Relaxed surfaces of Hg3AsSe4I (P63mc)

Miller indices refer to the conventional cell with roughly a = 7.8 Å, c = 9.9 Å. A slab's termination, or an adsorbate's site, needn't be the most stable one. Unless it was free, the lattice is the bulk crystal's, which may come from another functional.

A (0001) slab (4 As, 12 Hg, 4 I and 16 Se atoms), relaxed in r2SCAN+rVV10 with the first 18 atoms held:
36
Lattice="7.751 0 0 -3.8755 6.7125 0 0 0 32.6766" pbc="T T F"
Se 0 2.024 12.133
Se -2.123 5.7 12.133
Se 2.123 5.7 12.133
Hg 3.875 0.047 13.342
Hg 1.978 3.333 13.342
Hg 5.773 3.333 13.342
As 0 0 13.455
Se 3.875 2.238 14.719
I 0 4.475 15.551
Se 1.753 1.012 17.126
Se 5.998 1.012 17.126
Se 3.875 4.688 17.126
Hg -1.897 3.38 18.335
Hg 1.897 3.38 18.335
Hg 0 6.666 18.335
As 0 0 18.448
Se 0 4.475 19.712
I 3.875 2.238 20.544
Se 1.778 1.026 7.059
Se 5.973 1.026 7.059
Se 3.875 4.66 7.059
As 0 0 8.339
Hg -1.936 3.357 8.376
Hg 1.936 3.357 8.376
Hg 0 6.71 8.376
Se 0 4.475 9.652
I 3.875 2.238 10.498
Se 0 2.054 22.117
Se -2.097 5.685 22.117
Se 2.097 5.685 22.117
As 0 0 23.378
Hg 3.875 0.023 23.45
Hg 1.958 3.345 23.45
Hg 5.793 3.345 23.45
Se 3.875 2.238 24.781
I 0 4.475 25.557

A (10-10) slab (4 As, 12 Hg, 4 I and 16 Se atoms), relaxed in r2SCAN+rVV10 with the first 14 atoms held:
36
Lattice="7.751 0 0 0 9.9859 0 0 0 29.7292" pbc="T T F"
I 3.875 2.231 12.627
Se 3.875 6.392 12.627
Se 0 3.806 12.84
Se 1.753 8.799 13.853
Se 5.998 8.799 13.853
Hg 3.875 5.015 14.818
Hg 3.875 0.022 14.911
As 0 0.135 14.865
As 0 5.128 14.865
Se 1.753 3.806 15.877
Se 5.998 3.806 15.877
Se 0 8.799 16.889
Se 3.875 1.399 17.102
I 3.875 7.224 17.102
Se 2.166 9.238 6.963
Se 5.585 9.238 6.963
Hg 0 9.984 8.081
As 3.875 0.291 8.187
I 0 6.494 9.782
Se 3.875 8.726 10.172
Se 0 1.357 10.409
Hg 1.931 9.964 11.368
Hg 5.82 9.964 11.368
Hg 1.799 5.309 11.695
Hg 5.952 5.309 11.695
Hg 1.799 0.316 18.034
Hg 5.952 0.316 18.034
Hg 1.931 4.972 18.361
Hg 5.82 4.972 18.361
Se 0 6.35 19.321
Se 3.875 3.733 19.557
I 0 1.501 19.948
As 3.875 5.284 21.542
Hg 0 4.991 21.648
Se 2.166 4.245 22.766
Se 5.585 4.245 22.766

A (0001) slab (8 As, 24 Hg, 8 I and 32 Se atoms), relaxed in r2SCAN+rVV10 with the first 38 atoms held:
72
Lattice="7.751 0 0 0 13.4251 0 0 0 34.2518" pbc="T T F"
I 0 4.475 12.133
I 3.875 11.188 12.133
Se 1.753 1.012 13.708
Se 5.998 1.012 13.708
Se 3.875 4.688 13.708
Se 2.123 7.725 13.708
Se 5.628 7.725 13.708
Se 0 11.401 13.708
Hg 1.897 3.38 14.918
Hg 5.854 3.38 14.918
Hg 0 6.666 14.918
Hg 1.978 10.092 14.918
Hg 5.773 10.092 14.918
Hg 3.875 13.378 14.918
As 0 0 15.03
As 3.875 6.713 15.03
Se 0 4.475 16.294
Se 3.875 11.188 16.294
I 3.875 2.238 17.126
I 0 8.95 17.126
Se 0 2.024 18.701
Se 2.123 5.7 18.701
Se 5.628 5.7 18.701
Se 3.875 8.737 18.701
Se 1.753 12.413 18.701
Se 5.998 12.413 18.701
Hg 3.875 0.047 19.91
Hg 1.978 3.333 19.91
Hg 5.773 3.333 19.91
Hg 0 6.759 19.91
Hg 1.897 10.045 19.91
Hg 5.854 10.045 19.91
As 0 0 20.023
As 3.875 6.713 20.023
Se 3.875 2.238 21.287
Se 0 8.95 21.287
I 0 4.475 22.119
I 3.875 11.188 22.119
I 0 8.955 7.188
Se 2.135 5.623 8.619
Se 5.616 5.623 8.619
Se 3.875 8.729 8.581
Se 0 2.062 8.73
Se 1.789 12.459 8.672
Se 5.962 12.459 8.672
Hg 0 6.949 9.495
Hg 1.807 9.983 9.663
Hg 5.944 9.983 9.663
As 3.875 6.708 9.895
Hg 1.951 3.38 9.998
Hg 5.8 3.38 9.998
As 0 13.42 9.973
Hg 3.875 13.379 10.044
Se 0 8.928 11.23
Se 3.875 2.234 11.291
Se 1.776 1.015 23.732
Se 5.975 1.015 23.732
Se 3.875 4.656 23.72
Se 2.117 7.72 23.696
Se 5.634 7.72 23.696
Se 0 11.413 23.713
Hg 0 6.445 24.647
Hg 2.102 10.173 24.686
Hg 5.649 10.173 24.686
As 0 0.036 25.028
Hg 1.916 3.35 25.019
Hg 5.835 3.35 25.019
As 3.875 6.684 25.007
Hg 3.875 0.027 25.09
Se 0 4.507 26.341
Se 3.875 11.133 26.306
I 3.875 2.223 27.194

A (10-13) slab (8 As, 24 Hg, 8 I and 32 Se atoms), relaxed in r2SCAN+rVV10 with the first 41 atoms held:
72
Lattice="7.751 0 0 3.8755 22.4776 0 0 0 29.4722" pbc="T T F"
Se 3.875 12.546 11.471
Hg 1.897 3.637 11.666
Hg 5.854 3.637 11.666
Hg 7.751 14.854 11.676
As 3.875 14.946 11.756
Se 5.998 21.684 12.512
Se 9.504 21.684 12.512
I 7.751 17.882 12.64
Hg 7.751 0.692 13.126
I 3.875 5.641 13.137
Se 1.753 9.252 13.104
Se 5.998 9.252 13.104
Hg 5.854 11.91 13.136
Hg 9.648 11.91 13.136
As 3.875 0.701 13.247
Se 7.751 3.267 13.386
Se 7.751 13.503 13.883
Se 3.875 18.391 14.146
Se 7.751 6.532 14.453
Hg 5.854 20.1 14.648
Hg 9.648 20.1 14.648
Hg 3.875 8.841 14.658
As 7.751 8.933 14.738
Se 5.628 15.67 15.495
Se 9.874 15.67 15.495
I 3.875 11.868 15.622
Se 2.123 3.238 16.086
Se 5.628 3.238 16.086
Hg 1.978 5.897 16.118
Hg 5.773 5.897 16.118
Hg 7.751 17.156 16.108
I 3.875 22.105 16.119
As 3.875 17.165 16.23
Se 7.751 19.731 16.368
Se 3.875 7.49 16.865
Se 7.751 12.377 17.128
Se 3.875 0.518 17.435
Hg 7.751 2.827 17.64
Hg 5.773 14.087 17.63
Hg 9.729 14.087 17.63
As 3.875 2.919 17.721
Se 6.057 22.173 8.172
Se 9.446 22.172 8.171
Se 7.752 18.782 8.467
Hg 3.876 21.254 9.111
As 7.752 21.109 9.425
Se 5.634 15.272 10.12
Se 9.868 15.272 10.12
Hg 5.87 17.962 10.096
Hg 9.633 17.962 10.096
Se 3.876 19.364 10.949
Se 3.875 2.028 10.971
I 7.751 5.81 18.477
Se 1.776 9.635 18.486
Se 5.976 9.635 18.486
I 7.751 16.175 19.013
As 7.751 11.089 19.185
Hg 3.876 11.148 19.262
Hg 2.062 0.113 19.352
Hg 5.689 0.112 19.352
Se 3.876 13.748 19.354
Se 7.751 1.47 19.892
Se 3.876 6.323 19.921
Hg 1.936 7.999 20.659
Hg 5.815 7.998 20.659
I 7.751 20.845 20.693
Se 2.124 3.415 21.414
Se 5.627 3.415 21.414
Hg 7.751 4.918 21.704
As 3.876 4.921 21.932
I 3.876 9.991 22.075
Se 7.751 7.47 22.284

A (11-23) slab (10 As, 30 Hg, 10 I and 40 Se atoms), relaxed in r2SCAN+rVV10 with the first 45 atoms held:
90
Lattice="13.4251 0 0 6.7125 15.3262 0 0 0 29.3778" pbc="T T F"
Hg 3.333 5.395 11.698
Hg 6.666 13.027 11.725
Hg 10.045 5.333 11.751
As 13.425 13.101 11.81
Se 14.437 10.909 11.949
Se 2.024 3.106 12.07
I 11.188 8.273 12.137
Se 7.725 10.629 12.19
Se 17.9 13.924 12.769
Hg 6.759 3.894 12.987
Hg 10.092 11.527 13.014
Hg 16.805 11.588 12.961
As 13.425 3.968 13.073
Se 12.413 1.776 13.212
Se 4.688 9.299 13.332
I 8.95 14.466 13.4
Se 5.7 1.496 13.453
Se 8.95 4.791 14.032
Hg 10.045 2.455 14.223
Hg 13.378 10.087 14.25
Hg 3.333 2.394 14.276
As 6.713 10.161 14.335
Se 7.725 7.97 14.474
Se 8.737 0.166 14.595
I 4.475 5.333 14.663
Se 14.437 7.689 14.715
Se 11.188 10.984 15.294
Hg 13.472 0.954 15.512
Hg 10.092 8.648 15.486
Hg 16.805 8.587 15.539
As 6.713 1.028 15.598
Se 12.413 14.163 15.737
Se 11.401 6.359 15.857
I 15.663 11.526 15.925
Se 19.126 13.882 15.978
Se 2.238 1.851 16.557
Hg 10.045 14.841 16.749
Hg 6.666 7.147 16.775
Hg 16.758 14.78 16.801
As 13.425 7.221 16.861
Se 14.437 5.03 17
Se 8.737 12.553 17.12
I 11.188 2.393 17.188
Se 7.725 4.749 17.24
Se 4.475 8.045 17.819
Se 0.768 1.471 7.195
Se 18.012 14.951 8.114
Hg 2.833 1.69 8.476
Se 6.152 8.085 8.74
As 13.166 0.547 9.189
Se 7.76 13.784 9.413
Se 8.927 6.105 9.525
Se 14.467 13.61 9.69
Hg 6.838 0.7 9.944
Hg 4.006 8.142 9.885
Se 4.471 1.583 10.335
Hg 17 14.487 10.418
Hg 10.001 14.533 10.617
I 9.096 2.148 10.691
Se 5.722 4.852 10.68
As 7.089 6.952 10.675
Se 11.398 12.272 10.798
Se 12.447 4.414 10.893
Hg 13.347 6.823 11.097
Se 15.652 7.796 11.586
Hg 3.533 5.623 18.102
Hg 9.997 5.817 18.087
As 6.713 13.406 18.099
Hg 13.499 13.379 18.121
Se 4.584 3.288 18.331
Se 5.707 11.235 18.315
I 8.895 8.643 18.509
Se 12.398 10.999 18.481
Se 15.744 14.228 19.104
As 6.529 4.133 19.324
Hg 16.592 11.783 19.354
Hg 10.182 12.184 19.388
Hg 13.461 4.968 19.454
Se 7.542 1.967 19.631
Se 15.534 9.467 19.627
I 11.185 14.936 19.69
Hg 9.675 3.156 19.987
Se 11.094 5.179 20.418
As 13.596 10.385 20.566
Hg 6.669 11.243 20.766
I 15.654 5.591 21.01
Se 12.526 8.264 20.987
Hg 10.419 9.525 21.25
Se 9.021 11.553 21.708
I 17.905 11.967 22.282
